Relaxed point defects in Cu2HgGeS3Se (Pmn21)

Each is one defect in a periodic cell, named by the atoms that it adds and removes. Nearby atoms may have rearranged, and its site needn't be the most stable one. Unless it was free, the lattice is the bulk crystal's, which may come from another functional.

One interstitial Hg atom (Cu16Ge8Hg9S24Se8, charge +2), loosely relaxed in r2SCAN:
65
Lattice="7.8074 6.5945 -6.4267 7.8074 -6.5945 -6.4267 -7.8074 6.5945 -6.4267" pbc="T T T"
S 7.794 5.495 -16.699
Hg 3.935 7.578 -16.055
Cu 5.971 4.296 -16.039
Cu 9.608 4.294 -16.039
S 2.313 4.2 -13.846
S 5.791 4.243 -13.778
S 9.736 4.248 -13.77
Se 7.808 1.343 -13.742
S 2.116 10.858 -13.72
S 3.952 0.965 -13.472
S 11.724 0.986 -13.462
S 3.963 7.562 -13.486
Ge 4.076 5.388 -12.955
Cu 2.121 2.106 -12.777
Cu 5.759 2.184 -12.796
Cu 9.878 2.172 -12.836
Hg 7.754 5.579 -12.755
Hg -0.017 12.104 -12.832
Cu 2.201 8.763 -12.74
Hg 0.966 4.933 -12.022
Se 3.871 -1.486 -10.562
Se 11.711 -1.472 -10.555
S 6.032 2.264 -10.55
S 9.663 2.269 -10.581
Se 3.934 5.126 -10.575
S -1.756 2.204 -10.532
S 1.827 2.175 -10.507
S -1.779 8.797 -10.546
S 1.817 8.775 -10.511
S 7.788 -1.053 -10.257
S 7.797 5.515 -10.221
S -0.095 5.484 -9.978
Ge 7.869 1.178 -9.837
Ge 0.018 1.071 -9.702
Ge 0.007 7.751 -9.673
Cu 5.968 -2.264 -9.593
Cu 9.602 -2.246 -9.629
Hg 3.985 0.962 -9.633
Cu 9.632 4.322 -9.552
Hg -3.911 7.596 -9.6
Hg 3.973 7.579 -9.587
Cu -1.968 4.227 -9.545
Cu 1.918 4.249 -9.506
Cu 5.974 4.322 -9.537
Se 7.936 1.635 -7.456
S 5.399 -2.472 -7.358
Se 7.845 -5.206 -7.336
Se 0.014 1.394 -7.348
S -2.146 4.237 -7.289
S 2.124 4.262 -7.255
S 5.67 4.261 -7.294
Hg 6.679 -0.474 -7.144
S 3.841 0.953 -7.046
Ge 3.651 -1.248 -6.488
Ge -3.91 5.386 -6.493
Ge 3.905 5.398 -6.483
Cu 5.702 2.128 -6.38
Hg -0.032 5.449 -6.437
Cu 5.785 -4.499 -6.344
Cu -2.051 2.163 -6.336
Cu 2.06 2.176 -6.327
Se 3.856 -1.455 -4.135
S -1.763 2.23 -4.09
S 1.794 2.226 -4.08
Ge 0.013 1.105 -3.268

One interstitial Hg atom (Cu16Ge8Hg9S24Se8, charge +1, atomic moments summing to 0.7 μB), loosely relaxed in r2SCAN:
65
Lattice="7.8074 6.5945 -6.4267 7.8074 -6.5945 -6.4267 -7.8074 6.5945 -6.4267" pbc="T T T"
S 7.796 5.495 -16.707
Hg 3.912 7.585 -16.054
Cu 5.983 4.286 -16.04
Cu 9.605 4.29 -16.038
S 2.402 4.116 -13.884
S 5.818 4.259 -13.774
S 9.733 4.26 -13.767
Se 7.806 1.393 -13.714
S 2.133 10.865 -13.724
S 3.934 0.966 -13.475
S 11.718 0.981 -13.461
S 3.94 7.551 -13.485
Ge 4.057 5.36 -12.981
Cu 2.085 2.1 -12.766
Cu 5.736 2.19 -12.809
Cu 9.891 2.183 -12.834
Hg 7.766 5.584 -12.756
Cu 2.167 8.745 -12.751
Hg 0.9 4.92 -12.026
Se 3.869 -1.482 -10.564
Se 11.73 -1.467 -10.559
S 6.014 2.269 -10.568
S 9.655 2.269 -10.586
Se 3.944 5.138 -10.589
S -1.767 2.21 -10.535
S 1.821 2.158 -10.507
S -1.769 8.779 -10.544
S 1.798 8.77 -10.515
S 7.807 -1.045 -10.244
S 7.805 5.514 -10.215
Ge 7.848 1.189 -9.817
S -0.048 5.467 -9.769
Ge 0.003 1.072 -9.705
Cu 5.982 -2.259 -9.64
Cu 9.623 -2.252 -9.635
Hg 3.989 0.964 -9.623
Cu 9.65 4.325 -9.561
Hg -3.905 7.593 -9.603
Hg 3.95 7.594 -9.584
Ge 0.007 7.714 -9.643
Cu -1.956 4.236 -9.542
Cu 1.951 4.236 -9.532
Cu 5.976 4.323 -9.539
Se 7.9 1.788 -7.511
S 5.335 -2.495 -7.446
Se 0.002 1.406 -7.352
Se 7.817 -5.205 -7.331
S -2.145 4.237 -7.271
S 2.133 4.249 -7.255
S 5.661 4.257 -7.288
Hg 6.774 -0.486 -7.025
S 3.842 0.946 -7.047
Ge 3.682 -1.264 -6.515
Ge -3.905 5.391 -6.49
Ge 3.902 5.396 -6.482
Cu 5.708 2.094 -6.388
Hg -0.02 5.484 -6.442
Hg 7.798 5.498 -6.423
Cu 5.761 -4.448 -6.345
Cu -2.074 2.153 -6.341
Cu 2.062 2.165 -6.332
Se 3.877 -1.457 -4.152
S -1.764 2.22 -4.098
S 1.789 2.222 -4.086
Ge 0.012 1.105 -3.266

One interstitial Ge atom (Cu16Ge9Hg8S24Se8, charge +2), relaxed in r2SCAN:
65
Lattice="7.8074 6.5945 -6.4267 7.8074 -6.5945 -6.4267 -7.8074 6.5945 -6.4267" pbc="T T T"
S 7.759 5.579 -16.696
Cu 9.501 4.338 -15.976
Cu 5.923 4.377 -16.017
Hg 3.98 7.64 -16.028
Se 7.853 1.446 -13.825
S 2.105 4.316 -13.803
S 5.682 4.309 -13.759
S 2.08 10.896 -13.807
S 9.891 4.312 -13.743
S 3.916 1.03 -13.485
S 11.74 1.082 -13.486
S 3.917 7.644 -13.478
Ge 3.889 5.445 -13.023
Cu 2.101 2.243 -12.828
Cu 5.758 2.201 -12.836
Cu 9.908 2.231 -12.807
Hg 7.781 5.563 -12.837
Cu 2.067 8.829 -12.823
Hg 0.136 12.241 -12.8
Se 3.769 -1.658 -10.68
Se 11.677 -1.406 -10.583
S -1.788 2.266 -10.564
S 1.764 2.282 -10.571
S 6.146 2.259 -10.588
S 9.692 2.276 -10.557
Se 3.851 5.33 -10.626
S -1.799 8.901 -10.562
S 1.747 8.86 -10.562
S 7.822 -1.037 -10.284
S 7.725 5.523 -10.274
S -0.129 5.575 -10.336
Ge -0.037 7.747 -9.764
Ge -0.014 1.171 -9.726
Ge 7.957 1.163 -9.732
Cu 1.709 4.471 -9.738
Cu 9.632 -2.288 -9.648
Cu 5.944 -2.153 -9.592
Hg 4.654 0.446 -9.615
Cu -1.899 4.33 -9.617
Cu 5.843 4.346 -9.579
Cu 9.577 4.368 -9.635
Hg -3.885 7.652 -9.646
Hg 3.917 7.832 -9.61
Ge 3.542 3.074 -8.855
Se 7.837 -5.148 -7.406
Se 0.035 1.429 -7.37
Se 7.82 1.432 -7.377
S -2.161 4.264 -7.377
S 5.676 -2.3 -7.324
S 2.08 4.44 -7.34
S 5.716 4.377 -7.288
S 3.966 0.934 -7.087
Ge -3.944 5.421 -6.594
Ge 3.881 -1.24 -6.467
Hg 7.807 -1.045 -6.485
Cu 2.156 2.259 -6.509
Ge 3.934 5.52 -6.489
Cu 5.785 -4.387 -6.388
Cu -2.033 2.211 -6.374
Cu 5.725 2.251 -6.406
Hg -0.366 5.709 -6.36
S 1.802 2.233 -4.196
Se 3.852 -1.43 -4.118
S -1.745 2.312 -4.123
Ge 0.015 1.129 -3.337

S in place of one Cu atom (Cu15Ge8Hg8S25Se8, charge +1), relaxed in r2SCAN:
64
Lattice="7.8074 6.5945 -6.4267 7.8074 -6.5945 -6.4267 -7.8074 6.5945 -6.4267" pbc="T T T"
S 7.78 5.546 -16.752
Cu 5.97 4.347 -16.031
Cu 9.557 4.33 -16.018
Se 7.858 1.398 -13.808
S 5.64 4.306 -13.777
S 9.906 4.32 -13.769
S 2.068 4.475 -13.839
S 2.081 10.931 -13.771
S 4.027 0.962 -13.537
S 11.743 1.046 -13.489
S 3.895 7.672 -13.513
Ge 3.878 5.482 -12.974
Cu 5.796 2.188 -12.861
Cu 9.914 2.23 -12.837
Hg 7.762 5.467 -12.841
Cu 2.058 8.846 -12.833
S 2.356 2.406 -11.954
Se 3.815 -1.473 -10.625
Se 11.716 -1.416 -10.592
S -1.788 2.263 -10.615
S 6.091 2.299 -10.591
S 9.629 2.28 -10.574
Se 3.897 5.227 -10.597
S 1.752 8.855 -10.568
S -1.816 8.847 -10.528
S 7.771 -1.036 -10.259
S -0.033 5.537 -10.3
S 7.786 5.524 -10.295
S 1.895 2.239 -10.026
Ge -0.12 1.093 -9.675
Ge 7.869 1.167 -9.739
Ge -0.022 7.733 -9.748
Cu 9.637 -2.262 -9.645
Cu 5.908 -2.206 -9.602
Hg 11.707 1.046 -9.643
Cu -1.859 4.323 -9.637
Cu 5.938 4.372 -9.599
Cu 9.639 4.356 -9.611
Hg 3.878 7.66 -9.627
Hg 4.417 0.776 -9.509
Cu 1.844 4.51 -9.536
Se 7.908 -5.099 -7.504
Se 7.801 1.45 -7.379
S -2.123 4.282 -7.377
S 5.657 -2.295 -7.334
Se -0.037 1.365 -7.328
S 5.682 4.325 -7.337
S 2.088 4.369 -7.299
S 3.914 1.027 -7.048
Ge -3.909 5.389 -6.569
Cu 5.844 -4.433 -6.466
Ge 3.881 -1.174 -6.506
Cu 2.067 2.241 -6.473
Ge 3.91 5.456 -6.526
Hg 7.747 5.706 -6.49
Hg 7.719 -1.013 -6.441
Cu -2.077 2.216 -6.401
Cu 5.733 2.248 -6.356
Hg -0.088 5.553 -6.386
S -1.842 2.301 -4.153
S 1.713 2.271 -4.22
Se 3.889 -1.401 -4.139
Ge -0.089 1.129 -3.372
Hg 3.764 1.091 -3.236

Se in place of one Cu atom (Cu15Ge8Hg8S24Se9, charge +1), loosely relaxed in r2SCAN:
64
Lattice="7.8074 6.5945 -6.4267 7.8074 -6.5945 -6.4267 -7.8074 6.5945 -6.4267" pbc="T T T"
S 7.787 5.538 -16.747
Cu 9.584 4.34 -16.031
Cu 5.968 4.358 -16.033
Se 7.875 1.391 -13.8
S 5.649 4.326 -13.779
S 9.902 4.305 -13.779
S 2.051 4.485 -13.754
S 2.079 10.932 -13.767
S 4.147 0.926 -13.59
S 11.721 1.036 -13.468
S 3.898 7.678 -13.523
Ge 3.914 5.513 -12.944
Cu 5.859 2.247 -12.833
Cu 9.908 2.231 -12.812
Hg 7.786 5.484 -12.848
Cu 2.073 8.851 -12.822
Se 2.511 2.453 -12.248
Se 3.837 -1.451 -10.616
Se 11.697 -1.441 -10.576
S -1.782 2.265 -10.602
S 6.078 2.298 -10.573
S 9.617 2.273 -10.557
Se 3.905 5.239 -10.576
S 1.757 8.861 -10.565
S -1.808 8.853 -10.526
S -0.021 5.547 -10.281
S 7.786 5.511 -10.3
S 7.787 -1.048 -10.241
S 1.874 2.257 -10.1
Hg 11.715 1.029 -9.668
Ge -0.088 1.097 -9.702
Ge 7.852 1.153 -9.737
Ge -0.014 7.74 -9.735
Cu 9.625 -2.284 -9.566
Cu 5.917 -2.215 -9.612
Cu -1.845 4.327 -9.625
Cu 5.936 4.371 -9.585
Cu 9.638 4.354 -9.599
Cu 1.846 4.491 -9.551
Hg 3.876 7.678 -9.603
Hg 4.314 0.844 -9.514
Se 7.812 -5.144 -7.508
S 5.634 -2.305 -7.351
Se -0.022 1.366 -7.35
Se 7.817 1.451 -7.375
S -2.114 4.276 -7.369
S 5.664 4.312 -7.328
S 2.082 4.363 -7.301
S 3.905 1.026 -7.03
Ge -3.901 5.366 -6.56
Ge 3.861 -1.178 -6.513
Ge 3.89 5.445 -6.512
Hg 7.725 5.666 -6.471
Cu 5.793 -4.422 -6.44
Hg 7.555 -0.949 -6.384
Cu -2.066 2.208 -6.414
Cu 2.058 2.245 -6.446
Cu 5.746 2.235 -6.358
Hg -0.069 5.546 -6.376
S -1.851 2.3 -4.171
S 1.699 2.267 -4.186
Se 3.894 -1.428 -4.147
Ge -0.112 1.111 -3.381
Hg 3.782 1.073 -3.323

Cu in place of one S atom (Cu17Ge8Hg8S23Se8, charge +1), relaxed in r2SCAN:
64
Lattice="7.8074 6.5945 -6.4267 7.8074 -6.5945 -6.4267 -7.8074 6.5945 -6.4267" pbc="T T T"
S 7.859 5.632 -16.664
Cu 9.636 4.344 -16.041
Cu 6.009 4.459 -16.002
Hg 4.051 7.657 -16.037
Se 7.847 1.408 -13.775
S 9.905 4.294 -13.758
S 2.096 10.909 -13.78
S 5.68 4.317 -13.742
S 2.01 4.363 -13.73
S 3.993 1.03 -13.461
S 11.733 1.022 -13.463
S 3.908 7.596 -13.428
Cu 2.147 2.208 -13.285
Ge 3.869 5.397 -12.963
Hg 7.834 5.623 -12.891
Cu 9.907 2.209 -12.774
Cu 5.833 2.254 -12.765
Cu 2.085 8.832 -12.801
Hg -0.006 12.092 -12.754
Cu 2.08 2.755 -10.705
Se 3.889 -1.414 -10.576
S -1.683 2.274 -10.56
Se 3.787 4.828 -10.6
Se 11.698 -1.426 -10.519
S 6.062 2.249 -10.518
S 9.634 2.214 -10.513
S 1.814 8.821 -10.53
S -1.769 8.935 -10.524
S 7.769 5.506 -10.304
S -0.102 5.572 -10.253
S 7.772 -1.097 -10.23
Ge 0.306 1.311 -9.86
Hg 3.851 1.075 -9.669
Ge 7.835 1.098 -9.708
Ge -0.015 7.78 -9.715
Cu 5.919 -2.312 -9.611
Cu 9.625 -2.282 -9.575
Cu -1.914 4.315 -9.588
Cu 5.974 4.341 -9.566
Cu 9.616 4.325 -9.634
Hg 3.848 7.457 -9.601
Cu 1.779 4.848 -9.343
Se 0.007 1.451 -7.451
Se 7.781 -5.239 -7.38
S 5.639 -2.296 -7.338
Se 7.819 1.439 -7.35
S -2.149 4.293 -7.32
S 5.674 4.327 -7.307
S 2.09 4.346 -7.213
S 3.903 1.042 -7.062
Ge 3.861 -1.155 -6.529
Ge -3.934 5.415 -6.52
Ge 3.912 5.441 -6.451
Cu 5.748 -4.374 -6.359
Hg 7.623 -0.99 -6.405
Cu -2.055 2.213 -6.368
Cu 2.037 2.181 -6.402
Cu 5.732 2.241 -6.359
Hg -0.11 5.567 -6.355
Se 3.868 -1.41 -4.152
S -1.858 2.182 -4.101
S 1.757 2.242 -4.126
Ge -0.023 1.098 -3.321
Hg 3.928 1.062 -3.234

Cu in place of one S atom (Cu17Ge8Hg8S23Se8, charge -1), relaxed in r2SCAN:
64
Lattice="7.8074 6.5945 -6.4267 7.8074 -6.5945 -6.4267 -7.8074 6.5945 -6.4267" pbc="T T T"
S 7.807 5.475 -16.749
Cu 9.67 4.353 -16.05
Cu 5.943 4.355 -16.047
Se 7.807 1.912 -13.767
S 2.02 4.441 -13.773
S 5.605 4.38 -13.793
S 10.011 4.38 -13.796
S 2.145 10.921 -13.819
S 3.889 1.08 -13.554
S 11.722 1.08 -13.553
S 3.897 7.716 -13.488
Ge 3.813 5.495 -13.011
Cu 2.055 2.326 -12.93
Hg 7.809 5.473 -12.945
Cu 1.947 8.85 -12.855
Cu 5.647 2.272 -12.774
Cu 9.966 2.276 -12.773
Hg -0.002 4.77 -11.494
Se 3.938 -1.478 -10.691
Se 11.677 -1.475 -10.689
S -1.849 2.037 -10.652
S 1.845 2.039 -10.65
Se 3.876 5.238 -10.629
S -1.723 8.876 -10.576
S 1.725 8.873 -10.577
S 6.016 2.299 -10.522
S 9.597 2.301 -10.521
S 7.807 -0.967 -10.32
S 7.805 5.551 -10.344
Ge -0.001 1.062 -9.793
Cu -2.046 4.047 -9.677
Cu 2.044 4.049 -9.675
Hg 3.825 7.748 -9.724
Cu 6.012 -2.213 -9.607
Cu 9.601 -2.211 -9.608
Hg 4.036 0.911 -9.593
Hg 11.575 0.914 -9.59
Ge 7.807 1.21 -9.618
Cu 5.946 4.414 -9.645
Cu 9.663 4.418 -9.646
Ge 0.001 7.611 -9.631
Cu -0.004 5.345 -8.911
S -1.988 4.405 -7.465
S 1.992 4.401 -7.462
Se 7.806 -5.176 -7.444
Se 0 1.391 -7.436
S 5.664 4.327 -7.39
S 5.789 -2.151 -7.345
Se 7.808 1.161 -7.295
S 3.911 1.122 -7.063
Ge 3.995 -1.098 -6.584
Ge -3.865 5.476 -6.63
Ge 3.867 5.475 -6.627
Cu 5.748 -4.265 -6.505
Cu -2.022 2.296 -6.468
Cu 2.022 2.293 -6.462
Hg 7.809 5.554 -6.48
Cu 5.859 2.254 -6.429
Hg 0.004 6.108 -6.322
Se 3.929 -1.357 -4.203
S -1.773 2.29 -4.182
S 1.775 2.29 -4.178
Ge 0.001 1.15 -3.384
Hg 3.987 1.153 -3.299

Cu in place of one S atom (Cu17Ge8Hg8S23Se8, charge -3), loosely relaxed in r2SCAN:
64
Lattice="7.8074 6.5945 -6.4267 7.8074 -6.5945 -6.4267 -7.8074 6.5945 -6.4267" pbc="T T T"
S 7.736 5.418 -16.559
Cu 9.768 4.494 -15.981
Cu 5.904 4.303 -15.907
Se 7.861 1.533 -13.796
S 2.164 4.384 -13.768
S 5.727 4.341 -13.664
S 9.939 4.339 -13.709
S 2.138 10.955 -13.735
S 4.151 0.958 -13.641
S 11.717 1.04 -13.456
S 3.909 7.645 -13.393
Cu 2.403 2.221 -13.193
Ge 3.935 5.454 -12.898
Cu 9.899 2.255 -12.752
Hg 7.878 5.646 -12.782
Cu 2.078 8.875 -12.759
Cu 5.851 2.269 -12.687
Hg -0.063 5.719 -12.617
Hg 0.009 12.09 -12.645
Cu 0.963 2.638 -11.269
Se 11.68 -1.52 -10.583
S -1.815 8.941 -10.611
Se 3.935 -1.096 -10.535
Hg 3.214 1.819 -10.477
S -2.191 2.01 -10.457
S 9.563 2.299 -10.494
S 0.098 4.497 -10.496
Se 4.055 5.311 -10.519
S 1.77 9.048 -10.529
S 6.012 2.267 -10.439
S 7.773 -1.026 -10.286
S 7.863 5.59 -10.196
Ge -0.112 1.119 -9.883
Ge 0 7.559 -9.85
Ge 7.775 1.155 -9.715
Cu 5.878 -2.158 -9.576
Cu 9.582 -2.209 -9.595
Cu 2.119 4.348 -9.571
Cu 6.079 4.351 -9.567
Cu 9.703 4.389 -9.573
Hg 3.685 7.776 -9.599
Hg 11.438 0.858 -9.496
Cu -1.939 4.102 -9.538
Se -0.046 1.415 -7.418
S 5.68 -2.263 -7.307
Se 7.807 1.43 -7.328
S -2.093 4.269 -7.281
S 2.12 4.307 -7.322
S 5.713 4.368 -7.316
Se 7.894 -5.151 -7.181
S 3.883 1.013 -7.231
Ge 3.917 -1.087 -6.538
Ge -3.86 5.426 -6.456
Ge 3.9 5.441 -6.507
Hg -0.033 5.711 -6.493
Cu 2.078 2.169 -6.437
Cu 5.631 2.238 -6.438
Cu 5.709 -4.324 -6.29
Cu -2.02 2.206 -6.254
Se 3.951 -1.425 -4.152
S 1.745 2.283 -4.128
S -1.832 2.309 -3.999
Hg 3.975 1.093 -3.407
Ge -0.006 1.199 -3.208

Cu in place of one S atom (Cu17Ge8Hg8S23Se8, charge -2, atomic moments summing to 0.8 μB), loosely relaxed in r2SCAN:
64
Lattice="7.8074 6.5945 -6.4267 7.8074 -6.5945 -6.4267 -7.8074 6.5945 -6.4267" pbc="T T T"
S 7.813 5.537 -16.602
Cu 9.754 4.483 -16.01
Cu 5.974 4.422 -15.947
Se 7.858 1.52 -13.826
S 2.11 10.944 -13.75
S 4.102 0.957 -13.651
S 2.143 4.322 -13.722
S 5.706 4.343 -13.69
S 9.938 4.334 -13.731
S 11.708 1.045 -13.454
S 3.88 7.636 -13.401
Cu 2.322 2.164 -13.059
Ge 3.908 5.443 -12.9
Cu 9.888 2.252 -12.759
Hg 7.865 5.587 -12.806
Cu 2.048 8.876 -12.766
Cu 5.832 2.254 -12.739
Hg -0.074 5.646 -12.699
Hg -0.014 12.151 -12.698
Cu 1.224 2.783 -10.914
Se 11.698 -1.5 -10.557
Se 3.98 -1.241 -10.578
S -1.74 9.005 -10.587
Hg 3.273 1.493 -10.524
S -2.149 2.016 -10.502
S 5.983 2.243 -10.475
S 9.539 2.292 -10.501
S 0.062 4.567 -10.456
Se 4.018 5.253 -10.517
S 1.781 9.02 -10.527
S 7.818 -1.042 -10.267
S 7.829 5.558 -10.217
Ge 0.019 7.583 -9.853
Ge -0.106 1.222 -9.802
Ge 7.753 1.144 -9.71
Cu 9.624 -2.261 -9.559
Cu 5.963 -2.206 -9.58
Cu -1.981 4.106 -9.57
Cu 6.044 4.314 -9.556
Cu 9.685 4.386 -9.585
Hg 3.741 7.757 -9.608
Hg 11.446 0.898 -9.506
Cu 2.018 4.71 -9.437
Se -0.058 1.406 -7.369
Se 7.863 -5.149 -7.279
S 5.666 -2.269 -7.326
Se 7.784 1.42 -7.326
S -2.1 4.263 -7.315
S 2.098 4.359 -7.254
S 5.702 4.357 -7.3
S 3.878 1.029 -7.241
Ge 3.907 -1.075 -6.557
Cu 2.066 2.186 -6.456
Ge -3.873 5.404 -6.515
Ge 3.909 5.455 -6.48
Cu 5.617 2.237 -6.4
Hg -0.094 5.729 -6.438
Cu 5.717 -4.342 -6.333
Cu -2.06 2.209 -6.288
Se 3.922 -1.404 -4.174
S 1.766 2.262 -4.136
S -1.809 2.276 -4.027
Hg 4.051 1.105 -3.418
Ge 0.009 1.161 -3.252

Cu in place of one Se atom (Cu17Ge8Hg8S24Se7, charge -1), relaxed in r2SCAN:
64
Lattice="7.8074 6.5945 -6.4267 7.8074 -6.5945 -6.4267 -7.8074 6.5945 -6.4267" pbc="T T T"
S 7.808 5.601 -16.599
Hg 3.97 7.679 -16.092
Cu 5.985 4.364 -15.946
Cu 9.632 4.364 -15.946
Se 7.807 1.447 -13.817
S 2.131 4.311 -13.774
S 2.142 10.936 -13.771
S 5.792 4.444 -13.686
S 9.825 4.444 -13.687
S 4.031 0.979 -13.504
S 11.572 0.975 -13.512
S 3.916 7.623 -13.489
Cu 2.174 2.171 -12.954
Ge 3.94 5.407 -12.967
Cu 5.762 2.342 -12.828
Cu 9.85 2.344 -12.825
Cu 2.078 8.851 -12.849
Hg -0.002 12.145 -12.675
S -1.835 2.244 -10.73
S 1.832 2.242 -10.725
Se 3.905 -1.44 -10.575
Se 11.714 -1.439 -10.576
Se 3.867 5.153 -10.59
S -1.774 8.891 -10.557
S 1.773 8.891 -10.557
S 6.019 2.274 -10.536
S 9.596 2.275 -10.534
S 7.808 -1.036 -10.263
S 0.001 5.542 -10.277
S 7.808 5.524 -10.292
Ge 0 7.742 -9.76
Hg 3.837 1.084 -9.663
Ge 7.807 1.17 -9.733
Hg 3.845 7.597 -9.655
Cu 5.968 -2.223 -9.598
Cu 9.651 -2.219 -9.599
Ge -0.003 1.315 -9.629
Cu -1.773 4.235 -9.609
Cu 1.774 4.236 -9.608
Cu 5.96 4.394 -9.612
Cu 9.658 4.396 -9.612
Hg -3.845 7.599 -9.649
Cu -0.001 2.562 -7.635
Se 7.808 1.395 -7.355
Se 7.804 -5.205 -7.315
S 5.675 -2.288 -7.346
S -1.986 4.138 -7.335
S 1.986 4.141 -7.332
S 5.666 4.341 -7.345
S 3.89 1.03 -7.061
Cu 5.619 -4.432 -6.53
Ge 3.869 -1.186 -6.539
Ge -3.841 5.368 -6.515
Ge 3.841 5.367 -6.515
Hg 7.805 -1.108 -6.432
Hg 0.01 0.223 -6.431
Cu 5.73 2.255 -6.422
Hg -0.002 5.636 -6.395
Cu -2.071 2.111 -6.247
Cu 2.069 2.115 -6.245
Se 3.943 -1.44 -4.162
S -1.786 2.241 -4.003
S 1.787 2.242 -4
Ge 0.001 1.051 -3.221

Cu in place of one Se atom (Cu17Ge8Hg8S24Se7, charge -3), relaxed in r2SCAN:
64
Lattice="7.8074 6.5945 -6.4267 7.8074 -6.5945 -6.4267 -7.8074 6.5945 -6.4267" pbc="T T T"
S 7.808 5.58 -16.647
Hg 3.998 7.652 -16.108
Cu 5.984 4.373 -15.933
Cu 9.633 4.374 -15.935
Se 7.807 1.481 -13.803
S 2.12 4.341 -13.777
S 2.101 10.958 -13.756
S 5.777 4.458 -13.672
S 9.838 4.458 -13.673
S 3.963 1.079 -13.478
S 11.648 1.082 -13.484
S 3.905 7.636 -13.487
Cu 2.11 2.218 -12.928
Ge 3.926 5.423 -12.945
Cu 5.74 2.343 -12.824
Cu 9.872 2.344 -12.821
Cu 2.097 8.872 -12.839
Hg -0.001 12.043 -12.727
S -1.81 2.242 -10.719
S 1.808 2.239 -10.715
Se 3.871 -1.419 -10.582
Se 11.748 -1.42 -10.582
Se 3.868 5.167 -10.562
S -1.782 8.897 -10.552
S 1.783 8.897 -10.553
S 6.014 2.27 -10.536
S 9.602 2.273 -10.534
S 7.808 5.532 -10.284
S 0 5.585 -10.325
S 7.808 -1.018 -10.245
Ge 0.001 7.765 -9.756
Hg 3.81 1.059 -9.677
Ge 7.808 1.187 -9.727
Cu -1.755 4.258 -9.669
Cu 1.755 4.258 -9.67
Cu 5.929 -2.194 -9.618
Cu 9.688 -2.192 -9.62
Ge -0.003 1.247 -9.602
Cu 5.971 4.378 -9.589
Cu 9.645 4.382 -9.588
Hg -3.853 7.612 -9.567
Hg 3.854 7.611 -9.57
Cu -0.004 2.403 -7.586
Se 7.807 1.46 -7.351
S -1.7 3.974 -7.411
S 1.69 3.968 -7.412
Se 7.806 -5.216 -7.309
S 5.687 -2.254 -7.349
S 5.71 4.365 -7.329
S 3.9 1.043 -7.058
Ge -3.744 5.341 -6.604
Ge 3.743 5.34 -6.608
Cu 5.69 -4.38 -6.503
Ge 3.881 -1.171 -6.519
Hg 7.807 -1.032 -6.479
Hg 0 0.094 -6.462
Cu 5.709 2.279 -6.411
Hg 0.002 5.659 -6.393
Cu -2.08 2.049 -6.217
Cu 2.075 2.048 -6.216
Se 3.941 -1.426 -4.136
S 1.788 2.249 -3.997
S -1.786 2.25 -3.998
Ge 0.001 1.062 -3.216

Cu in place of one Hg atom (Cu17Ge8Hg7S24Se8, charge -1), relaxed in r2SCAN:
64
Lattice="7.8074 6.5945 -6.4267 7.8074 -6.5945 -6.4267 -7.8074 6.5945 -6.4267" pbc="T T T"
S 7.807 5.548 -16.726
Cu 5.971 4.35 -16.045
Cu 9.643 4.352 -16.045
S 2.115 4.347 -13.809
S 5.698 4.299 -13.777
S 9.918 4.298 -13.777
S 2.171 10.918 -13.771
Se 7.808 1.181 -13.746
S 3.901 1.049 -13.488
S 11.712 1.049 -13.488
S 3.934 7.656 -13.489
Ge 3.911 5.447 -12.973
Cu 5.801 2.196 -12.854
Cu 9.811 2.197 -12.851
Hg 7.808 5.534 -12.861
Cu 2.065 2.261 -12.83
Hg 0.001 5.589 -12.843
Cu 2.068 8.818 -12.824
Se 3.909 -1.415 -10.592
Se 11.707 -1.414 -10.592
S -1.783 2.281 -10.556
S 1.784 2.282 -10.555
S 6.032 2.278 -10.576
S 9.583 2.277 -10.573
Se 3.886 5.168 -10.598
S -1.772 8.846 -10.552
S 1.773 8.846 -10.551
S 7.807 -1.028 -10.531
S -0.001 5.543 -10.301
S 7.808 5.546 -10.278
Ge 0.001 1.145 -9.755
Ge 7.808 1.092 -9.807
Cu 6.035 -2.191 -9.655
Cu 9.579 -2.19 -9.657
Ge 0.001 7.719 -9.681
Hg 3.926 1.051 -9.649
Hg 11.691 1.052 -9.648
Cu 5.959 4.36 -9.604
Cu 9.656 4.362 -9.605
Hg -3.899 7.638 -9.628
Hg 3.901 7.638 -9.628
Cu -1.822 4.361 -9.537
Cu 1.821 4.363 -9.539
Se 7.808 -5.181 -7.378
S 5.694 -2.247 -7.382
Se 0.001 1.401 -7.386
Se 7.808 1.425 -7.431
S 5.638 4.323 -7.343
S -1.956 4.431 -7.263
S 1.957 4.431 -7.264
S 3.872 1.061 -7.063
Ge 3.897 -1.148 -6.547
Ge -3.824 5.445 -6.537
Ge 3.826 5.444 -6.538
Hg 7.809 5.52 -6.46
Cu 5.741 -4.335 -6.406
Cu 5.737 2.221 -6.399
Cu -2.04 2.306 -6.41
Cu 2.039 2.307 -6.408
Cu 0.002 5.485 -6.421
Se 3.924 -1.426 -4.171
S -1.784 2.274 -4.126
S 1.785 2.274 -4.126
Ge 0.001 1.149 -3.325
